Relaxed crystal structures

BiCuPdS3 (P212121), relaxed in r2SCAN+rVV10:
{"group": "P2_12_12_1", "cell": {"a": 4.911, "b": 7.646, "c": 12.762}, "sites": [["Bi", "4a", 0.0834, 0.1196, 0.1288], ["Cu", "4a", 0.0261, 0.1172, 0.4385], ["Pd", "4a", 0.0052, 0.632, 0.7506], ["S", "4a", 0.2294, 0.6339, 0.9147], ["S", "4a", 0.2284, 0.1292, 0.912], ["S", "4a", 0.2473, 0.3809, 0.7033]]}
